Relaxed structures: Immm Na2PtO2(011) on P3221 SiO2(10-10)

3 cells of Na2PtO2(011) on 2 of SiO2(10-10), with [31-1] along [1-21-3]; the film is strained by +3.6% and +3.6% in the plane and −2.0% along its normal. The learned potential PET-MAD placed the film on the substrate, for up to three pairs of terminations. DFT then relaxed up to 6 Å on each side of the interface, with the rest of the substrate held and the rest of the film rigid, and the same atoms of each slab alone.

The interface (30 Na, 90 O, 15 Pt and 30 Si atoms), relaxed in r2SCAN+rVV10:
165
Lattice="4.874 5.3827 0 -4.874 5.3827 0 0 0 53.76" pbc="T T F"
O 0.984 3.945 7.057
O 0.984 9.328 7.057
O -2.121 6.143 7.296
O 2.752 6.143 7.296
Si -3.406 5.165 7.847
Si 1.468 5.165 7.847
Si -1.036 1.584 8.065
Si -1.036 6.967 8.065
O 0.406 1.032 8.153
O 0.406 6.415 8.153
O -1.316 2.802 9.009
O -1.316 8.185 9.009
O -2.904 4.863 9.411
O 1.97 4.863 9.411
Si -2.238 3.586 10.106
Si 2.636 3.586 10.106
O 1.626 2.47 10.681
O 1.626 7.852 10.681
O -1.302 4.16 11.293
O 3.572 4.16 11.293
O -0.342 1.18 11.816
O -0.342 6.563 11.816
Si 1.129 1.802 12.061
Si 1.129 7.185 12.061
Si -1.305 5.383 12.361
Si 3.569 5.383 12.361
O -2.782 5.987 12.587
O 2.092 5.987 12.587
O 1.107 2.984 13.156
O 1.107 8.367 13.156
O -0.762 4.779 13.754
O 4.112 4.779 13.754
Si 0.173 3.588 14.322
Si 0.173 8.971 14.322
O -0.762 2.398 14.89
O -0.762 7.781 14.89
O -3.767 4.193 15.488
O 1.107 4.193 15.488
O -2.782 6.573 16.057
O 2.092 6.573 16.057
Si -1.305 1.794 16.282
Si -1.305 7.177 16.282
Si -3.742 5.383 16.583
Si 1.132 5.383 16.583
O -0.345 0.604 16.808
O -0.345 5.987 16.808
O -1.33 2.984 17.377
O -1.33 8.367 17.377
O -3.199 4.779 17.975
O 1.675 4.779 17.975
Si -2.264 3.588 18.543
Si 2.61 3.588 18.543
O 1.675 2.398 19.111
O 1.675 7.781 19.111
O -1.33 4.193 19.709
O 3.544 4.193 19.709
O -0.345 1.19 20.278
O -0.345 6.573 20.278
Si 1.132 1.794 20.503
Si 1.132 7.177 20.503
Si -1.305 5.383 20.804
Si 3.569 5.383 20.804
O -2.782 5.987 21.029
O 2.092 5.987 21.029
O 1.107 2.984 21.598
O 1.107 8.367 21.598
O -0.799 4.755 22.197
O 4.139 4.79 22.192
Si 0.17 3.586 22.747
Si 0.238 9.032 22.796
O -0.653 2.309 23.294
O -0.714 7.969 23.569
O -3.615 4.263 23.879
O 1.092 4.265 23.872
O 2.24 6.523 24.492
O -2.649 6.55 24.573
Si -1.158 1.759 24.72
Si -1.257 7.283 24.919
Si 1.194 5.409 24.995
Si -3.602 5.35 25.083
O -0.261 0.504 25.273
O -0.205 6.137 25.385
O -1.082 3.068 25.691
O -1.438 8.286 26.204
O -3.065 4.579 26.423
O 1.558 4.655 26.372
Si -2.112 3.311 26.944
Si 2.022 3.233 27.037
O 1.138 1.941 27.066
O 2.1 7.295 27.222
Na 3.812 5.818 27.724
Na 0.28 6.26 27.788
O -1.41 3.958 28.372
Na -3.08 5.723 28.38
O 2.129 3.891 28.613
O 0.258 9.491 29.137
Pt 0.297 2.933 29.401
Pt -1.263 8.254 29.592
Pt 1.909 8.378 29.619
O -1.277 1.835 30.032
O -3.031 7.198 30.143
O 0.363 7.208 30.274
Na 1.984 5.562 30.71
Na -1.267 5.526 30.874
Na -4.598 5.582 30.9
Na -1.314 2.529 32.236
Na 1.942 2.519 32.285
Na 0.351 7.907 32.352
O 0.321 0.95 33.05
O -1.301 6.324 33.032
O 1.957 6.307 33.002
Pt -2.923 5.144 33.557
Pt 0.326 5.144 33.557
Pt 3.576 5.144 33.557
O -1.301 3.974 34.091
O 1.948 3.974 34.091
O 0.324 9.357 34.091
Na 0.327 2.347 34.844
Na -1.297 7.73 34.844
Na 1.952 7.73 34.844
Na -1.299 4.606 36.273
Na 1.95 4.606 36.273
Na 0.325 9.989 36.273
O 0.328 2.983 37.025
O -1.297 8.366 37.025
O 1.952 8.366 37.025
Pt -1.298 1.814 37.559
Pt -2.923 7.197 37.559
Pt 0.326 7.197 37.559
O 0.324 0.644 38.093
O -1.301 6.027 38.093
O 1.948 6.027 38.093
Na -2.922 4.4 38.845
Na 0.327 4.4 38.845
Na 3.576 4.4 38.845
Na 0.325 1.276 40.274
Na -1.299 6.659 40.274
Na 1.95 6.659 40.274
O -2.922 5.036 41.026
O 0.327 5.036 41.026
O 3.577 5.036 41.026
Pt -1.298 3.867 41.56
Pt 1.951 3.867 41.56
Pt 0.326 9.25 41.56
O 0.324 2.697 42.094
O -1.301 8.08 42.094
O 1.948 8.08 42.094
Na -2.923 6.485 42.871
Na 0.326 6.485 42.871
Na 3.575 6.485 42.871
Na -2.93 3.414 44.225
Na 0.319 3.414 44.225
Na -1.306 8.796 44.225
O -1.304 1.859 45.064
O -2.929 7.242 45.064
O 0.321 7.242 45.064
Pt 0.32 0.668 45.55
Pt -1.305 6.05 45.55
Pt 1.944 6.05 45.55
O -2.93 4.855 46.043
O 0.319 4.855 46.043
O 3.568 4.855 46.043
Na -1.302 3.392 46.725
Na 1.948 3.392 46.725
Na 0.323 8.775 46.725

The strained slab of Immm Na2PtO2(011) alone (30 Na, 30 O and 15 Pt atoms), relaxed in r2SCAN+rVV10:
75
Lattice="4.874 5.3827 0 -4.874 5.3827 0 0 0 32" pbc="T T F"
Na -2.929 5.514 6.847
Na 0.32 5.514 6.847
Na 3.569 5.514 6.847
O -1.305 4.069 7.53
O 1.944 4.069 7.53
O 0.319 9.451 7.53
Pt 0.32 2.862 8.001
Pt -1.305 8.245 8.001
Pt 1.944 8.245 8.001
O -1.305 1.665 8.493
O -2.93 7.048 8.493
O 0.32 7.048 8.493
Na -4.553 5.514 9.348
Na -1.304 5.514 9.348
Na 1.946 5.513 9.348
Na -1.303 2.452 10.673
Na 1.947 2.452 10.673
Na 0.322 7.835 10.673
O 0.321 0.877 11.488
O -1.303 6.26 11.488
O 1.946 6.26 11.488
Pt -2.928 5.07 11.989
Pt 0.322 5.07 11.989
Pt 3.571 5.07 11.989
O -1.305 3.9 12.523
O 1.944 3.9 12.523
O 0.319 9.283 12.523
Na 0.323 2.272 13.276
Na -1.302 7.655 13.276
Na 1.948 7.655 13.276
Na -1.304 4.532 14.705
Na 1.945 4.532 14.705
Na 0.321 9.914 14.705
O 0.323 2.908 15.457
O -1.302 8.291 15.457
O 1.948 8.291 15.457
Pt -1.303 1.74 15.991
Pt -2.928 7.122 15.991
Pt 0.322 7.122 15.991
O 0.319 0.57 16.525
O -1.305 5.952 16.525
O 1.944 5.952 16.525
Na -2.926 4.325 17.277
Na 0.323 4.325 17.277
Na 3.572 4.325 17.277
Na 0.321 1.202 18.706
Na -1.304 6.584 18.706
Na 1.945 6.584 18.706
O -2.926 4.961 19.458
O 0.323 4.961 19.458
O 3.572 4.961 19.458
Pt -1.303 3.792 19.992
Pt 1.946 3.792 19.992
Pt 0.322 9.175 19.992
O 0.319 2.622 20.526
O -1.305 8.005 20.526
O 1.944 8.005 20.526
Na -2.928 6.41 21.303
Na 0.322 6.41 21.303
Na 3.571 6.41 21.303
Na -2.935 3.339 22.657
Na 0.314 3.339 22.657
Na -1.31 8.722 22.657
O -1.308 1.784 23.496
O -2.933 7.167 23.496
O 0.316 7.167 23.496
Pt 0.315 0.593 23.982
Pt -1.309 5.976 23.982
Pt 1.94 5.976 23.982
O -2.935 4.78 24.475
O 0.315 4.78 24.475
O 3.564 4.78 24.475
Na -1.306 3.318 25.157
Na 1.943 3.318 25.157
Na 0.319 8.7 25.157

The interface (30 Na, 90 O, 15 Pt and 30 Si atoms), relaxed in r2SCAN+rVV10:
165
Lattice="4.874 5.3827 0 -4.874 5.3827 0 0 0 56" pbc="T T F"
O -0.401 4.505 7.365
O -0.401 9.888 7.365
Si -0.031 3.753 8.616
Si -0.031 9.136 8.616
O -0.739 2.419 9.158
O -0.739 7.802 9.158
O -3.799 4.196 9.712
O 1.075 4.196 9.712
O -2.746 6.56 10.302
O 2.128 6.56 10.302
Si -1.279 1.794 10.547
Si -1.279 7.177 10.547
Si -3.714 5.38 10.823
Si 1.16 5.38 10.823
O -0.319 0.599 11.054
O -0.319 5.982 11.054
O -1.312 2.972 11.65
O -1.312 8.355 11.65
O -3.178 4.76 12.207
O 1.696 4.76 12.207
Si -2.255 3.579 12.81
Si 2.619 3.579 12.81
O 1.676 2.396 13.374
O 1.676 7.778 13.374
O -1.33 4.193 13.975
O 3.544 4.193 13.975
O -0.345 1.19 14.543
O -0.345 6.573 14.543
Si 1.132 1.794 14.769
Si 1.132 7.177 14.769
Si -1.305 5.383 15.069
Si 3.569 5.383 15.069
O -2.782 5.987 15.295
O 2.092 5.987 15.295
O 1.107 2.984 15.864
O 1.107 8.367 15.864
O -0.762 4.779 16.461
O 4.112 4.779 16.461
Si 0.173 3.588 17.03
Si 0.173 8.971 17.03
O -0.762 2.398 17.598
O -0.762 7.781 17.598
O -3.767 4.193 18.196
O 1.107 4.193 18.196
O -2.782 6.573 18.764
O 2.092 6.573 18.764
Si -1.305 1.794 18.99
Si -1.305 7.177 18.99
Si -3.742 5.383 19.29
Si 1.132 5.383 19.29
O -0.345 0.604 19.516
O -0.345 5.987 19.516
O -1.33 2.984 20.084
O -1.33 8.367 20.084
O -3.199 4.779 20.682
O 1.675 4.779 20.682
Si -2.264 3.588 21.251
Si 2.61 3.588 21.251
O 1.675 2.398 21.819
O 1.675 7.781 21.819
O -1.33 4.193 22.417
O 3.544 4.193 22.417
O -0.345 1.19 22.985
O -0.345 6.573 22.985
Si 1.132 1.794 23.211
Si 1.132 7.177 23.211
Si -1.308 5.346 23.536
Si 3.561 5.356 23.523
O -2.766 6.01 23.77
O 2.1 6.009 23.763
O 1.206 8.523 24.155
O 1.185 3.029 24.287
O -0.889 4.539 24.892
O 3.979 4.585 24.881
Si 0.332 9.046 25.428
Si 0.408 3.759 25.504
O -0.02 7.581 26.068
O 1.144 4.959 26.287
O -3.797 4.786 26.378
O 0.121 2.373 26.491
Si 0.867 6.468 26.911
O 2.328 7.152 27.022
Si -3.952 6.129 27.269
Si -1.182 2.213 27.764
O -2.596 6.391 28.014
O -0.418 0.796 28.162
O 0.041 6.214 28.252
O -1.193 3.513 28.589
O -1.211 8.592 28.558
Si -1.27 7.07 28.861
Na 0.52 4.476 29.845
Na -2.853 4.408 29.916
Na 3.692 4.81 30.003
O -1.305 6.36 30.383
O 2.03 6.202 30.817
O 0.413 0.817 30.933
Pt -2.898 7.444 31.292
Pt 0.423 7.41 31.262
Pt -1.228 1.969 31.412
O -1.214 8.609 31.77
O 0.41 3.19 31.895
O 1.981 8.534 31.875
Na -1.205 4.745 32.599
Na 2.064 4.758 32.62
Na 0.38 10.109 32.652
Na 0.417 2.399 34.025
Na -1.203 7.811 33.976
Na 2.063 7.78 34.025
O -1.198 3.985 34.778
O 2.052 3.979 34.789
O 0.427 9.356 34.8
Pt -2.822 5.163 35.302
Pt 0.427 5.163 35.302
Pt 3.677 5.163 35.302
O 0.425 0.95 35.836
O -1.2 6.333 35.836
O 2.05 6.333 35.836
Na -1.196 2.578 36.589
Na 2.053 2.578 36.589
Na 0.428 7.96 36.589
Na -4.448 5.701 38.018
Na -1.198 5.701 38.018
Na 2.051 5.701 38.018
O -1.196 1.941 38.77
O -2.821 7.324 38.77
O 0.429 7.324 38.77
Pt 0.427 3.11 39.304
Pt -1.197 8.493 39.304
Pt 2.052 8.493 39.304
O -1.2 4.28 39.838
O 2.05 4.28 39.838
O 0.425 9.663 39.838
Na -2.821 5.908 40.59
Na 0.428 5.908 40.59
Na 3.678 5.908 40.59
Na -1.198 3.648 42.02
Na 2.051 3.648 42.02
Na 0.426 9.031 42.02
O -2.821 5.272 42.771
O 0.429 5.272 42.771
O 3.678 5.272 42.771
Pt 0.427 1.058 43.305
Pt -1.197 6.44 43.305
Pt 2.052 6.44 43.305
O -1.2 2.228 43.84
O -2.824 7.61 43.84
O 0.425 7.61 43.84
Na -2.822 3.822 44.616
Na 0.427 3.822 44.616
Na -1.198 9.205 44.616
Na -1.205 1.511 45.97
Na -2.829 6.894 45.97
Na 0.42 6.894 45.97
O 0.422 3.066 46.809
O -1.203 8.448 46.809
O 2.047 8.448 46.809
Pt -1.204 4.257 47.295
Pt 2.046 4.257 47.295
Pt 0.421 9.64 47.295
O -2.829 5.453 47.788
O 0.42 5.453 47.788
O 3.67 5.453 47.788
Na 0.424 1.532 48.47
Na -1.201 6.915 48.47
Na 2.049 6.915 48.47
